Relaxed structures: amorphous SiO2/HfO2 with an oxide layer of 75% V and 25% Al

Each slab has the added oxide between SiO2 below and HfO2 above. Learned potentials melted, quenched and relaxed it. DFT then relaxed only its middle, for up to 12 steps.

A slab (Al2Hf24O114Si24V6), relaxed in r2SCAN:
170
Lattice="10.5 0 0 0 10.5 0 0 0 30" pbc="T T F"
O 3.967 4.629 5.335
O 3.258 1.998 5.571
O 1.226 3.705 5.627
O 4.621 7.228 5.668
Si 2.859 3.557 5.93
O 6.643 5.344 5.998
Si 5.016 5.669 6.082
O 6.356 9.007 6.333
O 9.648 1.973 6.399
O 9.304 4.615 6.378
O 8.404 7.239 6.436
O 3.869 9.921 6.387
Si 10.417 3.417 6.609
Si 4.815 8.59 6.602
O 8.76 9.915 6.56
Si 3.644 0.997 6.817
Si 8.084 5.656 6.763
Si 7.81 8.662 6.965
Si 8.967 0.831 7.348
O 5.014 1.647 7.406
O 2.965 3.715 7.542
O 4.716 5.544 7.66
O 7.546 1.38 7.906
O 2.458 1.23 7.959
O 0.539 3.223 8.128
O 4.599 8.04 8.132
O 2.336 6.853 8.316
O 8.011 5.58 8.392
Si 2.073 2.758 8.494
O 9.85 0.458 8.642
Si 6.07 1.26 8.553
Si 3.93 6.607 8.558
O 7.625 8.585 8.598
O 5.637 10.237 8.921
O 10.43 6.488 9.116
O 0.984 8.976 9.207
Si 1.241 7.39 9.387
Si 9.032 5.819 9.661
Si 6.57 9.17 9.701
Si 0.257 10.271 9.757
O 5.94 2.154 9.888
O 2.457 3.158 9.987
O 4.058 6.057 10.063
O 9.212 4.338 10.297
O 1.3 0.778 10.467
O 5.769 8.097 10.592
O 8.807 1.766 10.837
O 7.264 10.107 10.827
O 8.525 6.786 10.871
O 1.871 7.237 10.892
O 9.768 9.796 10.95
Si 8.57 0.287 11.412
Si 5.837 2.589 11.447
Si 8.741 3.287 11.424
Si 3.144 6.345 11.374
Si 2.907 3.472 11.501
O 4.512 3.473 11.625
O 7.16 3.449 11.826
O 3.423 0.088 11.856
O 2.507 4.971 11.95
Si 1.954 0.772 11.956
Si 5.552 7.88 12.198
O 2.206 2.321 12.415
O 4.152 7.068 12.414
O 5.663 1.345 12.493
Si 8.414 6.881 12.51
O 9.798 3.304 12.647
O 6.848 7.165 12.816
Si 4.635 0.171 12.937
O 8.659 0.267 13.042
O 5.422 9.283 12.972
O 1.034 10.421 12.975
O 9.393 8.057 13.12
O 8.803 5.48 13.169
V 9.985 9.7 13.538
V 9.79 4.299 14.159
O 3.93 0.371 14.404
O 1.037 4.39 14.434
O 9.245 3.066 15.1
O 10.082 9.906 15.093
O 3.609 3.164 15.619
O 9.463 5.648 15.587
V 1.945 3.541 15.722
O 1.161 2.086 15.955
O 6.628 6.364 16.008
V 3.83 10.299 16.078
O 4.473 8.803 16.198
O 3.875 6.252 16.264
O 0.973 7.25 16.3
O 8.939 8.204 16.648
V 9.842 6.804 16.73
O 2.267 9.894 16.799
V 5.428 5.926 16.927
O 4.698 0.971 16.984
Hf 9.815 2.107 16.985
O 8.454 0.728 17.093
Al 4.436 2.706 17.111
Hf 2.7 7.636 17.131
O 1.765 4.336 17.191
O 5.474 4.141 17.376
O 8.829 3.71 17.484
Hf 9.03 9.691 18.16
O 0.276 0.573 18.27
O 9.56 6.256 18.421
O 5.5 6.529 18.607
Al 1.677 9.892 18.618
O 3.683 2.802 18.733
O 2.185 6.413 18.743
O 0.27 2.958 18.841
O 0.354 8.662 18.78
O 3.178 8.713 18.793
O 7.408 8.808 18.838
O 7.068 2.881 19.126
Hf 2.021 4.331 19.277
Hf 9.044 4.289 19.285
Hf 5.659 4.316 19.471
O 7.35 5.364 19.94
O 2.059 0.414 20.047
O 8.888 0.408 20.026
O 3.82 5.135 20.103
Hf 7.107 7.414 20.12
O 5.411 0.497 20.166
O 0.371 5.123 20.183
Hf 0.221 7.134 20.181
Hf 3.618 7.207 20.211
Hf 0.191 1.529 20.256
Hf 7.153 1.418 20.412
Hf 3.755 1.519 20.41
O 1.975 2.888 20.832
O 8.966 7.871 20.841
O 9.036 2.867 20.851
O 5.326 2.954 20.934
O 1.906 7.938 20.936
O 5.366 8.017 20.862
O 0.17 1.635 22.502
O 3.675 1.636 22.506
O 7.172 1.638 22.505
O 0.173 6.885 22.502
O 3.675 6.886 22.505
O 7.168 6.886 22.507
O 0.174 4.161 22.697
O 3.676 4.163 22.698
O 7.169 4.164 22.699
O 0.173 9.413 22.697
O 3.675 9.412 22.698
O 7.171 9.414 22.696
Hf 1.925 3.047 22.985
Hf 5.422 3.046 22.989
Hf 8.922 3.047 22.986
Hf 1.923 8.298 22.983
Hf 5.423 8.296 22.987
Hf 8.922 8.298 22.986
Hf 0.174 0.385 24.086
Hf 3.675 0.382 24.089
Hf 7.174 0.383 24.089
Hf 0.174 5.633 24.085
Hf 3.675 5.633 24.088
Hf 7.172 5.632 24.09
O 1.919 1.678 24.459
O 5.427 1.677 24.465
O 8.925 1.677 24.461
O 1.926 4.485 24.512
O 5.421 4.482 24.52
O 8.922 4.483 24.512
O 1.92 6.927 24.455
O 5.423 6.926 24.463
O 8.925 6.924 24.456
O 1.926 9.737 24.51
O 5.424 9.734 24.516
O 8.922 9.735 24.512

A slab (Al2Hf24O114Si24V6), relaxed in r2SCAN:
170
Lattice="10.5 0 0 0 10.5 0 0 0 30" pbc="T T F"
O 2.502 4.258 5.291
O 5.231 5.897 5.513
O 10.445 3.09 5.709
Si 3.899 4.96 5.94
O 7.493 2.953 6.134
O 7.966 6.501 6.169
Si 1.437 3.488 6.304
O 4.702 3.563 6.268
Si 9.06 3.06 6.649
Si 6.396 6.218 6.657
O 0.376 6.528 6.682
O 3.147 6.063 6.913
O 2.119 2.193 6.968
Si 6.14 3.351 7.017
Si 9.309 6.097 7.052
O 9.16 4.525 7.294
O 5.918 7.503 7.512
O 6.425 4.864 7.594
Si 1.668 5.991 7.603
O 9.197 1.808 7.683
O 1.319 4.409 7.663
O 5.834 2.175 8.086
O 3.481 0.656 8.332
O 5.696 10.062 8.251
Si 2.323 1.757 8.52
O 9.209 6.753 8.501
Si 6.169 8.598 8.672
Si 5.029 0.92 8.751
O 7.749 8.847 8.863
O 0.892 1.212 9.042
O 1.892 6.64 9.083
Si 9.854 1.72 9.165
Si 8.621 7.72 9.638
O 2.885 2.745 9.706
O 5.242 8.147 9.89
O 9.759 3.154 9.963
O 9.263 0.587 10.16
O 4.963 1.271 10.326
O 9.78 8.504 10.411
Si 2.004 6.172 10.649
O 7.679 6.988 10.721
O 0.915 4.998 10.95
Si 3.827 2.225 10.96
O 3.483 5.715 11.136
Si 9.815 9.928 11.165
Si 10.432 3.773 11.309
Si 5.042 8.802 11.346
O 3.526 9.333 11.406
O 1.62 7.483 11.485
O 6.189 9.946 11.546
O 4.512 3.428 11.711
O 0.868 10.003 11.66
O 6.127 5.284 11.841
Si 2.068 8.938 12.002
O 2.982 1.472 12.12
O 0.664 2.55 12.062
Si 4.563 4.97 12.131
Si 6.825 6.709 12.084
O 9.344 4.302 12.447
O 5.498 7.65 12.364
O 8.725 10.005 12.394
Si 7.18 10.376 12.721
Si 1.843 2.114 13.076
O 6.967 1.415 13.177
O 7.775 6.86 13.336
O 2.348 8.806 13.59
O 4.263 5.162 13.703
O 1.343 0.867 14.036
O 2.3 3.324 14.014
O 10.448 7.856 13.963
O 6.681 9.541 14.075
V 9.099 4.15 14.188
Al 8.955 7.242 14.494
O 7.573 3.44 14.648
Si 1.408 7.93 14.594
Si 6.976 1.926 14.733
O 10.216 3.063 14.809
O 2.01 6.488 14.908
O 9.296 5.568 15.05
Hf 3.015 4.787 15.167
O 8.007 0.832 15.491
O 5.611 1.917 15.524
V 1.639 0.245 15.617
O 5.284 7.293 15.724
V 7.364 9.688 15.651
O 8.47 8.412 15.782
O 1.333 9.037 15.869
O 3.179 0.653 16.078
O 0.549 1.225 16.52
O 1.294 4.377 16.479
V 0.29 3.055 16.659
Al 4.406 1.805 16.768
O 3.517 3.334 16.763
O 6.247 9.696 16.893
O 3.402 5.87 17.145
V 5.002 6.641 17.141
O 9.395 3.676 17.212
O 6.005 5.271 17.35
O 3.352 9.493 18.297
O 4.895 1.21 18.38
Hf 2.652 4.405 18.442
O 0.977 2.95 18.583
O 5.181 7.747 18.577
O 8.015 0.336 18.824
O 0.884 5.494 18.837
O 0.907 0.259 18.94
O 8.1 5.621 18.934
O 8.001 8.402 18.918
Hf 6.309 9.714 18.979
O 7.957 3.08 19.062
Hf 6.436 4.388 19.14
O 0.894 8.355 19.066
O 4.48 3.744 19.15
Hf 9.698 4.432 19.247
Hf 9.66 9.657 19.344
V 2.293 9.642 19.455
O 2.996 5.914 20.024
Hf 4.486 1.987 20.27
Hf 1.089 6.843 20.346
O 2.832 0.558 20.442
Hf 7.873 1.653 20.431
Hf 0.998 1.807 20.361
Hf 7.999 7.037 20.39
Hf 4.572 7.089 20.447
O 6.104 0.579 20.515
O 6.142 5.849 20.523
O 9.695 0.638 20.713
O 9.783 5.916 20.711
O 2.621 3.068 20.768
O 9.888 3.165 20.827
O 2.79 8.385 20.799
O 6.199 8.454 20.822
O 6.227 3.091 20.878
O 9.626 8.425 20.911
O 0.978 1.986 22.509
O 4.476 1.986 22.509
O 7.978 1.989 22.508
O 0.979 7.237 22.511
O 4.477 7.237 22.512
O 7.981 7.238 22.511
O 0.984 4.514 22.706
O 4.482 4.513 22.705
O 7.983 4.515 22.703
O 0.982 9.762 22.705
O 4.481 9.762 22.705
O 7.982 9.764 22.702
Hf 2.732 3.398 22.995
Hf 6.232 3.399 22.993
Hf 9.732 3.4 22.993
Hf 2.731 8.649 22.997
Hf 9.731 8.65 22.995
Hf 6.231 8.65 22.994
Hf 0.982 0.735 24.093
Hf 4.482 0.735 24.093
Hf 7.983 0.736 24.091
Hf 0.984 5.985 24.095
Hf 4.484 5.983 24.095
Hf 7.984 5.984 24.095
O 2.728 2.028 24.468
O 6.229 2.029 24.464
O 9.729 2.029 24.464
O 2.735 4.836 24.52
O 6.235 4.838 24.519
O 9.733 4.838 24.519
O 2.729 7.278 24.47
O 6.23 7.279 24.467
O 9.732 7.279 24.468
O 2.733 10.087 24.519
O 6.234 10.088 24.518
O 9.732 10.088 24.519

A slab (Al2Hf24O114Si24V6), relaxed in r2SCAN:
170
Lattice="10.5 0 0 0 10.5 0 0 0 30" pbc="T T F"
O 4.016 4.548 5.497
O 1.372 5.433 5.616
O 9.2 5.596 5.569
O 5.059 8.904 5.578
O 6.581 5.103 5.703
O 3.246 7.139 5.676
O 7.426 7.683 5.742
O 7.062 10.428 5.815
O 5.934 2.507 5.861
O 8.515 2.015 5.964
O 2.529 9.743 5.955
O 0.161 3.307 6.137
Si 2.9 5.617 6.084
Si 5.436 4.038 6.168
Si 7.759 6.128 6.151
Si 3.629 8.592 6.248
Si 6.535 8.962 6.244
O 0.315 0.647 6.267
Si 0.003 4.905 6.29
Si 7.073 1.446 6.394
Si 9.963 1.967 6.667
Si 1.467 10.311 7.04
O 2.956 5.472 7.71
O 5.168 4.098 7.784
O 7.894 6.068 7.762
O 0.84 8.974 7.758
O 10.377 5.223 7.889
O 3.792 8.636 7.884
O 6.391 8.9 7.883
O 7.075 1.338 8.013
O 2.117 0.875 8.113
O 5.305 6.587 8.243
O 9.82 1.981 8.287
Si 4.356 5.309 8.508
O 4.625 1.343 8.592
Si 5.158 8.145 8.625
Si 9.157 5.873 8.742
Si 10.427 8.787 9.12
Si 3.137 1.352 9.242
Si 6.099 1.675 9.242
O 9.665 7.356 9.231
O 9.39 10.069 9.275
Si 9.715 1.148 9.66
O 2.71 2.841 9.709
O 6.496 3.186 9.729
O 8.726 4.815 9.896
O 4.053 5.043 10.071
O 5.143 8.377 10.221
O 1.009 8.897 10.33
O 3.003 0.293 10.478
O 8.694 2.127 10.457
Si 7.886 3.544 10.491
O 6.351 0.768 10.55
O 0.519 0.978 10.627
Si 3.147 3.925 10.84
Si 1.554 10.258 11.006
O 6.98 6.913 11.403
O 1.919 4.602 11.619
Si 5.832 8.094 11.669
O 4.067 3.097 11.896
O 7.316 4.119 11.94
Si 6.573 0.485 12.136
O 6.687 9.372 12.203
O 9.761 3.307 12.503
V 7.583 5.751 12.539
O 9.226 5.932 12.644
O 1.68 9.962 12.583
O 7.835 1.255 12.842
O 4.849 7.526 12.799
O 5.159 0.872 12.856
Hf 0.489 4.818 12.962
Si 4.134 2.081 13.136
Si 9.164 2.086 13.416
O 10.415 1.049 13.549
O 2.659 1.61 13.624
Si 1.417 0.551 13.747
O 6.833 6.047 14.046
O 0.719 6.621 14.213
O 4.85 2.915 14.349
Al 5.395 7.117 14.407
O 0.88 3.958 14.626
O 9.056 8.002 14.784
O 8.868 2.704 14.876
O 1.437 10.403 15.244
O 5.736 8.579 15.25
V 10.182 7.107 15.432
Al 10.013 3.759 15.655
O 4.643 6.034 15.676
O 2.898 8.231 15.667
V 5.58 2.627 15.888
O 9.358 5.471 15.927
O 6.761 3.769 16.145
O 6.083 1.02 16.173
V 2.008 9.266 16.449
O 0.479 8.177 16.765
Hf 5.412 9.653 16.756
O 3.592 0.016 16.875
O 4.299 2.981 16.976
Hf 7.588 5.418 17.038
O 10.33 3.266 17.302
V 4.37 6.091 17.361
O 7.366 7.335 17.35
O 4.505 7.795 17.817
O 1.279 1.115 17.933
O 2.922 5.586 18.006
Hf 3.285 1.694 18.078
O 5.666 5.251 18.209
O 2.139 9.156 18.345
O 8.475 4.693 18.525
V 0.574 2.496 18.596
O 6.173 9.619 18.64
O 9.118 9.642 18.774
O 2.117 3.252 19.008
Hf 7.653 8.178 19.128
Hf 0.327 8.495 19.102
O 9.459 7.088 19.428
O 4.446 1.337 19.498
Hf 3.423 8.108 19.578
O 10.083 1.981 19.863
O 1.67 7.098 19.916
Hf 2.328 5.13 20.247
O 7.379 1.367 20.279
Hf 8.983 5.325 20.334
O 4.128 6.452 20.324
O 7.102 6.615 20.267
Hf 5.815 0.227 20.402
Hf 5.71 5.133 20.407
Hf 9.047 0.338 20.455
O 0.391 4.574 20.658
O 3.975 4.046 20.831
O 4.174 9.347 20.83
O 0.256 9.485 20.792
O 7.403 4.129 20.898
O 7.477 9.353 20.88
O 2.187 0.111 22.506
O 5.69 0.109 22.504
O 9.187 0.11 22.509
O 2.188 5.358 22.494
O 5.69 5.359 22.494
O 9.188 5.358 22.493
O 2.189 2.83 22.693
O 5.686 2.831 22.694
O 9.187 2.831 22.695
O 2.188 8.084 22.698
O 5.687 8.083 22.697
O 9.188 8.083 22.699
Hf 0.438 3.945 22.975
Hf 3.937 3.944 22.977
Hf 7.436 3.945 22.976
Hf 0.438 9.198 22.991
Hf 3.939 9.196 22.988
Hf 7.438 9.197 22.989
Hf 2.188 1.361 24.088
Hf 5.687 1.359 24.087
Hf 9.186 1.363 24.089
Hf 2.187 6.606 24.08
Hf 5.687 6.606 24.08
Hf 9.187 6.605 24.08
O 0.439 0.064 24.465
O 3.942 0.062 24.462
O 7.436 0.064 24.465
O 0.438 2.506 24.505
O 3.936 2.504 24.508
O 7.435 2.506 24.506
O 0.437 5.31 24.45
O 3.939 5.31 24.451
O 7.44 5.311 24.45
O 0.438 7.75 24.509
O 3.936 7.75 24.51
O 7.435 7.751 24.509

A slab (Al2Hf24O114Si24V6), relaxed in r2SCAN:
170
Lattice="10.5 0 0 0 10.5 0 0 0 30" pbc="T T F"
O 6.726 3.791 5.328
O 4.233 2.712 5.397
O 1.91 1.123 5.787
O 9.252 4.657 5.824
Si 5.255 3.833 6.013
O 4.84 5.424 5.991
O 0.233 6.815 6.141
O 0.331 9.541 6.163
Si 3.357 1.663 6.314
Si 7.985 3.82 6.356
O 4.16 0.255 6.542
O 8.543 8.26 6.616
O 8.288 2.269 6.674
Si 10.364 5.351 6.779
Si 10.164 8.204 6.776
Si 1.011 0.326 6.888
O 1.026 4.237 6.922
O 6.202 9.382 7.015
O 4.175 7.852 7.147
Si 4.406 6.244 7.357
Si 4.647 9.438 7.395
O 10.489 1.35 7.594
O 2.946 2.609 7.595
O 5.408 3.419 7.609
O 7.623 4.59 7.746
O 3.037 5.492 7.748
Si 7.622 9.087 7.669
Si 8.918 1.454 7.912
Si 2.288 4.052 7.923
O 8.337 10.475 8.006
O 1.908 10.267 8.113
O 9.9 5.67 8.311
O 10.433 8.205 8.39
Si 6.268 4.406 8.599
O 5.475 5.844 8.566
O 4.267 9.809 8.936
O 7.386 8.302 9.054
O 8.599 2.178 9.31
Si 10.288 6.881 9.317
O 1.786 3.871 9.447
Si 2.725 9.567 9.351
O 2.775 7.933 9.523
O 6.611 3.744 10.038
O 0.973 6.409 10.234
O 9.178 7.203 10.463
Si 7.853 2.806 10.584
Si 7.793 8.03 10.573
Si 2.402 6.918 10.732
O 2.302 10.115 10.816
Si 2.089 4.17 10.995
O 3.1 5.485 11.045
O 6.649 7.026 11.145
O 7.394 1.524 11.438
O 8.815 3.674 11.544
O 7.955 9.38 11.465
O 2.836 2.879 11.637
O 0.745 4.383 11.902
O 2.358 7.768 12.092
Si 7.793 0.246 12.349
Si 2.428 9.371 12.285
Si 6.673 6.283 12.576
V 9.674 4.748 12.705
O 5.572 5.099 12.836
O 8.176 5.777 12.844
O 3.9 9.629 12.893
O 9.247 0.525 13.113
Si 2.742 2.442 13.202
O 1.153 9.79 13.185
O 6.438 0.118 13.251
O 1.261 1.814 13.473
O 4.053 1.548 13.556
O 0.056 6.194 13.621
O 6.226 7.495 13.607
Si 4.867 0.132 13.735
Si 0.269 0.527 13.775
O 2.955 3.881 13.993
O 9.712 4.036 14.212
V 4.531 4.676 14.239
O 4.372 6.232 15.053
O 5.304 3.705 15.224
V 10.49 5.633 15.238
V 5.984 7.118 15.302
O 4.981 10.148 15.261
O 0.141 0.427 15.396
O 7.036 5.898 15.539
O 1.62 6.345 15.729
O 7.211 8.467 15.897
O 9.442 6.668 16.01
O 7.465 0.904 16.228
Al 6.373 9.989 16.273
O 2.574 1.793 16.374
O 0.172 4.332 16.544
O 7.76 3.638 16.812
Hf 0.92 1.068 17.084
O 5.616 7.227 17.146
V 2.501 6.186 17.18
V 7.997 2.13 17.281
Hf 7.817 6.877 17.336
Al 3.156 3.022 17.399
O 3.595 4.753 17.411
O 3.122 7.611 17.578
O 9.708 2.112 17.847
O 5.684 9.931 17.919
O 4.558 2.642 18.428
O 1.399 10.198 18.404
O 1.635 2.872 18.491
Hf 10.366 4.224 18.465
O 1.405 5.75 18.561
O 9.137 5.841 18.589
O 7.604 8.365 18.668
O 6.998 1.917 18.751
O 6.633 5.821 18.861
Hf 5.317 7.97 18.97
Hf 5.085 0.782 19.243
Hf 5.017 4.533 19.302
O 4.126 6.374 19.69
O 4.053 9.331 19.72
O 8.908 3.777 20.072
O 3.384 1.067 20.244
Hf 2.129 9.739 20.196
O 8.857 0.346 20.402
Hf 7.998 5.638 20.367
Hf 2.275 5.948 20.436
Hf 7.947 2.018 20.539
Hf 2.093 2.53 20.475
O 3.466 4.103 20.491
Hf 8.077 8.964 20.543
O 1.52 7.8 20.732
O 6.327 4.199 20.829
O 0.926 4.322 20.794
O 9.041 7.351 20.847
O 6.303 7.862 20.832
O 0.995 0.829 20.934
O 6.215 0.799 20.881
O 2.199 2.469 22.528
O 7.449 2.471 22.527
O 2.197 5.959 22.529
O 7.448 5.961 22.529
O 2.195 9.46 22.526
O 7.445 9.465 22.524
O 4.922 2.461 22.728
O 10.17 2.463 22.722
O 4.92 5.959 22.729
O 10.17 5.962 22.725
O 4.917 9.457 22.722
O 10.168 9.463 22.716
Hf 0.783 0.713 23.008
Hf 6.031 0.709 23.01
Hf 0.786 4.212 23.012
Hf 6.036 4.211 23.016
Hf 0.782 7.712 23.009
Hf 6.031 7.709 23.012
Hf 3.447 2.459 24.115
Hf 8.697 2.461 24.112
Hf 3.446 5.957 24.117
Hf 8.697 5.962 24.115
Hf 3.445 9.455 24.113
Hf 8.697 9.461 24.108
O 2.149 0.713 24.482
O 4.59 0.704 24.535
O 7.4 0.715 24.481
O 9.842 0.709 24.533
O 2.152 4.212 24.49
O 4.595 4.207 24.541
O 7.403 4.214 24.491
O 9.845 4.21 24.535
O 2.149 7.708 24.485
O 4.59 7.709 24.54
O 7.401 7.716 24.483
O 9.842 7.715 24.534

A slab (Al2Hf24O114Si24V6), relaxed in r2SCAN:
170
Lattice="10.5 0 0 0 10.5 0 0 0 30" pbc="T T F"
O 2.177 1.953 5.155
O 4.917 3.121 5.417
O 10.025 1.533 5.573
O 7.594 2.522 5.669
O 1.139 9.95 5.675
O 7.888 10.375 5.802
Si 1.027 1.058 5.933
Si 3.613 2.255 5.928
O 4.228 0.771 6.101
Si 8.544 1.323 6.217
O 7.317 7.693 6.199
Si 6.32 3.353 6.254
O 6.665 4.953 6.261
O 0.892 7.412 6.413
O 9.104 5.886 6.534
O 3.289 8.769 6.553
Si 1.653 8.799 6.722
O 0.946 4.78 6.755
Si 7.544 6.204 6.841
Si 7.343 9.203 6.802
Si 0.102 6.146 7.063
Si 4.272 9.977 7.071
O 3.107 3.1 7.228
O 5.803 9.532 7.194
O 1.308 1.248 7.538
O 6.145 2.661 7.732
Si 2.081 4.221 7.763
O 8.712 1.345 7.862
O 3.034 5.487 8.118
O 8.376 9.32 8.082
O 1.35 9.315 8.263
O 7.179 6.339 8.42
O 3.615 0.023 8.456
Si 2.012 0.276 8.65
O 10.498 6.438 8.643
Si 8.544 0.18 8.986
O 5.247 4.479 9.043
O 1.414 3.823 9.196
Si 6.123 3.174 9.262
Si 4.062 5.473 9.366
O 4.782 6.899 9.544
O 7.148 0.494 9.68
Si 6.394 6.775 9.789
O 7.578 3.568 9.871
O 9.662 10.489 10.088
Si 10.276 6.513 10.222
O 1.866 0.539 10.252
O 5.451 2.205 10.395
O 6.803 8.203 10.406
Si 1.774 4.569 10.596
O 3.359 4.835 10.693
O 9.207 5.426 10.672
O 9.954 7.976 10.753
O 1.173 6.031 10.87
Si 6.457 1.079 11.014
O 6.672 5.728 10.998
Si 7.875 4.635 11.09
Si 9.651 9.438 11.331
O 1.147 3.554 11.688
O 5.716 10.286 11.652
Si 6.707 9.005 11.799
Si 1.845 10.481 11.791
O 7.546 1.503 12.08
O 8.257 9.373 12.146
O 2.819 9.292 12.222
O 0.345 10.013 12.227
O 8.008 4.01 12.543
O 2.125 1.328 12.752
O 6.088 8.262 13.103
Al 8.348 2.461 13.233
V 1.247 2.766 13.183
O 10.153 2.264 13.466
Al 2.823 8.5 13.784
O 10.289 4.897 14.049
O 3.166 6.746 13.962
O 2.269 3.79 14.158
O 4.921 4.573 14.605
Si 5.712 8.822 14.56
O 4.206 9.549 14.639
V 3.348 5.191 14.731
O 1.506 9.011 14.747
O 7.594 1.96 14.853
O 9.345 0.036 15.123
O 6.698 9.954 15.173
O 7.885 4.67 15.272
V 9.608 4.672 15.473
O 5.598 7.557 15.525
Si 7.876 0.491 15.612
O 2.313 0.991 15.646
O 4.938 1.861 15.656
Hf 6.283 3.553 15.841
V 3.917 0.55 15.871
Hf 0.613 10.237 15.906
O 10.058 3.129 16.097
O 3.086 5.325 16.354
O 8.395 8.059 16.484
O 10.415 5.898 16.596
O 0.39 8.652 17.146
O 7.91 0.667 17.239
V 9.762 7.412 17.205
Hf 6.506 7.532 17.242
O 5.331 4.454 17.287
O 4.035 0.09 17.476
O 7.448 3.112 17.585
O 0.244 0.787 17.734
Hf 9.296 2.253 17.802
O 7.455 5.943 17.757
Hf 3.818 5.161 18.49
O 1.937 6.546 18.509
O 5.001 6.831 18.478
O 9.806 4.128 18.65
O 6.308 9.002 18.605
O 1.981 4.048 18.778
V 0.714 5.137 18.828
O 9.596 6.956 18.843
Hf 6.904 4.484 18.966
O 2.059 9.386 19.139
O 9.072 9.56 19.366
Hf 7.3 0.045 19.561
Hf 3.664 0.129 19.613
Hf 0.417 10.429 19.634
O 8.954 1.621 19.711
O 5.129 4.151 19.696
O 5.527 1.13 19.774
O 2.07 1.332 19.899
Hf 2.137 7.588 20.248
Hf 5.562 7.566 20.325
O 7.281 6.052 20.447
O 0.577 5.701 20.462
O 3.665 6.069 20.483
Hf 8.948 7.853 20.523
O 3.965 8.744 20.504
O 0.358 8.498 20.774
O 7.158 8.773 20.866
O 7.317 3.378 21.109
O 0.268 3.236 21.411
O 3.731 3.209 21.509
O 0.172 0.689 21.579
O 3.818 0.728 21.614
O 7.348 0.807 21.595
Hf 5.501 2.269 21.682
Hf 2.006 2.259 21.814
Hf 9.024 2.266 21.776
O 2.017 6.702 22.211
O 5.519 6.702 22.205
O 9.031 6.698 22.21
Hf 0.288 5.165 22.409
Hf 3.788 5.168 22.408
Hf 7.293 5.166 22.407
O 2.037 4.179 22.906
O 5.538 4.182 22.905
O 9.037 4.175 22.915
O 2.022 9.273 22.887
O 5.527 9.274 22.876
O 9.022 9.269 22.89
Hf 0.267 10.371 23.435
Hf 3.769 10.374 23.425
Hf 7.27 10.373 23.436
O 2.027 1.209 23.59
O 5.526 1.209 23.592
O 9.028 1.205 23.608
Hf 2.024 7.605 24.016
Hf 5.525 7.61 24.011
Hf 9.028 7.601 24.018
O 3.778 6.354 24.148
O 7.278 6.356 24.145
O 0.279 6.35 24.154
O 0.274 8.791 24.736
O 3.78 8.796 24.728
O 7.267 8.794 24.736
